Relaxed crystal structures

Ce2SeF4 (R-3m), relaxed in r2SCAN:
{"group": "R-3m", "cell": {"a": 4.144, "c": 23.162}, "sites": [["Ce", "6c", 0, 0, 0.2431], ["Se", "3a", 0, 0, 0], ["F", "6c", 0, 0, 0.1391], ["F", "6c", 0, 0, 0.4306]]}

YSeF (Pnma), relaxed in r2SCAN:
{"group": "Pnma", "cell": {"a": 9.947, "b": 4.101, "c": 6.327}, "sites": [["Y", "4c", 0.0787, 0.25, 0.2333], ["Se", "4c", 0.3343, 0.25, 0.034], ["F", "4c", 0.9667, 0.25, 0.9092]]}

LuSeF (Pnma), relaxed in r2SCAN:
{"group": "Pnma", "cell": {"a": 9.737, "b": 4.023, "c": 6.2}, "sites": [["Lu", "4c", 0.0779, 0.25, 0.2347], ["Se", "4c", 0.3331, 0.25, 0.0347], ["F", "4c", 0.9683, 0.25, 0.907]]}

YSeF (I4/mmm), relaxed in r2SCAN:
{"group": "I4/mmm", "cell": {"a": 10.38, "c": 5.675}, "sites": [["Y", "8i", 0.2944, 0, 0], ["Se", "8j", 0.1906, 0.5, 0], ["F", "8h", 0.1477, 0.1477, 0]]}

LuSeF (I4/mmm), relaxed in r2SCAN:
{"group": "I4/mmm", "cell": {"a": 10.121, "c": 5.554}, "sites": [["Lu", "8i", 0.2958, 0, 0], ["Se", "8j", 0.1936, 0.5, 0], ["F", "8h", 0.1476, 0.1476, 0]]}

YSeF (P63/mmc), relaxed in r2SCAN:
{"group": "P6_3/mmc", "cell": {"a": 9.551, "c": 5.637}, "sites": [["Y", "6h", 0.185, 0.37, 0.25], ["Se", "6h", 0.837, 0.674, 0.25], ["F", "6h", 0.4314, 0.8628, 0.25]]}

YSeF (P42/mmc), relaxed in r2SCAN:
{"group": "P4_2/mmc", "cell": {"a": 4.306, "c": 7.694}, "sites": [["Y", "2c", 0, 0.5, 0], ["Se", "2e", 0, 0, 0.25], ["F", "2b", 0.5, 0.5, 0]]}

YSeF (I4/m), relaxed in r2SCAN:
{"group": "I4/m", "cell": {"a": 11.651, "c": 3.999}, "sites": [["Y", "8h", 0.3275, 0.1152, 0], ["Se", "8h", 0.1115, 0.2145, 0], ["F", "8h", 0.5241, 0.1189, 0]]}

ScSeF (I4/m), relaxed in r2SCAN:
{"group": "I4/m", "cell": {"a": 11.105, "c": 3.703}, "sites": [["Sc", "8h", 0.3321, 0.1248, 0], ["Se", "8h", 0.1125, 0.2055, 0], ["F", "8h", 0.5277, 0.1238, 0]]}

YHfSe2F3 (Imm2), relaxed in r2SCAN:
{"group": "Imm2", "cell": {"a": 8.246, "b": 8.013, "c": 11.473}, "sites": [["Y", "4c", 0.2462, 0, 0.129], ["Hf", "4d", 0, 0.2386, 0.8871], ["Se", "4d", 0, 0.2485, 0.1128], ["Se", "4c", 0.2202, 0, 0.8795], ["F", "2b", 0, 0.5, 0.5809], ["F", "2b", 0, 0.5, 0.9156], ["F", "8e", 0.3375, 0.1721, 0.2649]]}

LuYSe2F2 (Immm), relaxed in r2SCAN:
{"group": "Immm", "cell": {"a": 10.317, "b": 10.187, "c": 5.616}, "sites": [["Y", "4e", 0.2935, 0, 0], ["Lu", "4g", 0, 0.2966, 0], ["Se", "4h", 0, 0.3054, 0.5], ["Se", "4f", 0.1893, 0.5, 0], ["F", "8n", 0.1451, 0.1503, 0]]}
